Relaxed structures: P63/mmc Ti2AlC(0001) on P63mc ZnO(10-10)

10 cells of Ti2AlC(0001) on 5 of ZnO(10-10), with [14-50] along [2-423]; the film is strained by +4.5% and −0.2% in the plane and −0.9% along its normal. The learned potential PET-MAD placed the film on the substrate, for up to three pairs of terminations. DFT then relaxed up to 6 Å on each side of the interface, with the rest of the substrate held and the rest of the film rigid, and the same atoms of each slab alone.

The strained slab of P63/mmc Ti2AlC(0001) alone (20 Al, 20 C and 40 Ti atoms), relaxed in r2SCAN+rVV10:
80
Lattice="-6.4641 5.2019 0 -3.232 -10.4037 0 0 0 25.6" pbc="T T F"
Ti -2.941 -7.35 7.184
Ti -5.85 -6.309 7.184
Ti -8.758 -5.269 7.184
Ti -3.587 -4.229 7.184
Ti -6.496 -3.188 7.184
Ti -1.325 -2.148 7.184
Ti -4.234 -1.107 7.184
Ti -7.142 -0.067 7.184
Ti -1.971 0.973 7.184
Ti -4.88 2.014 7.184
C -3.472 -9.082 8.27
C -4.119 -5.961 8.27
C -7.027 -4.92 8.27
C -1.856 -3.88 8.27
C -4.765 -2.84 8.27
C -7.674 -1.799 8.27
C -2.502 -0.759 8.27
C -5.411 0.281 8.27
C -3.149 2.362 8.27
C -6.058 3.402 8.27
Ti -4.654 -7.694 9.433
Ti -7.563 -6.654 9.433
Ti -2.392 -5.614 9.433
Ti -5.3 -4.573 9.433
Ti -8.209 -3.533 9.433
Ti -3.038 -2.492 9.433
Ti -5.947 -1.452 9.433
Ti -0.776 -0.412 9.433
Ti -3.684 0.629 9.433
Ti -6.593 1.669 9.433
Al -2.901 -7.337 11.68
Al -5.81 -6.296 11.68
Al -8.719 -5.256 11.68
Al -3.547 -4.216 11.68
Al -6.456 -3.175 11.68
Al -1.285 -2.135 11.68
Al -4.194 -1.095 11.68
Al -7.102 -0.054 11.68
Al -1.931 0.986 11.68
Al -4.84 2.027 11.68
Ti -4.638 -7.687 13.905
Ti -7.547 -6.647 13.905
Ti -2.376 -5.606 13.905
Ti -5.284 -4.566 13.905
Ti -8.193 -3.526 13.905
Ti -3.022 -2.485 13.905
Ti -5.931 -1.445 13.905
Ti -0.76 -0.404 13.905
Ti -3.668 0.636 13.905
Ti -6.577 1.676 13.905
C -3.456 -9.075 15.038
C -4.102 -5.954 15.038
C -7.011 -4.913 15.038
C -1.84 -3.873 15.038
C -4.748 -2.832 15.038
C -7.657 -1.792 15.038
C -2.486 -0.752 15.038
C -5.395 0.289 15.038
C -3.132 2.369 15.038
C -6.041 3.41 15.038
Ti -2.921 -7.341 16.181
Ti -5.829 -6.301 16.181
Ti -8.738 -5.261 16.181
Ti -3.567 -4.22 16.181
Ti -6.476 -3.18 16.181
Ti -1.304 -2.139 16.181
Ti -4.213 -1.099 16.181
Ti -7.122 -0.059 16.181
Ti -1.951 0.982 16.181
Ti -4.86 2.022 16.181
Al -4.661 -7.688 18.392
Al -7.57 -6.647 18.392
Al -2.398 -5.607 18.392
Al -5.307 -4.567 18.392
Al -8.216 -3.526 18.392
Al -3.045 -2.486 18.392
Al -5.954 -1.446 18.392
Al -0.782 -0.405 18.392
Al -3.691 0.635 18.392
Al -6.6 1.676 18.392
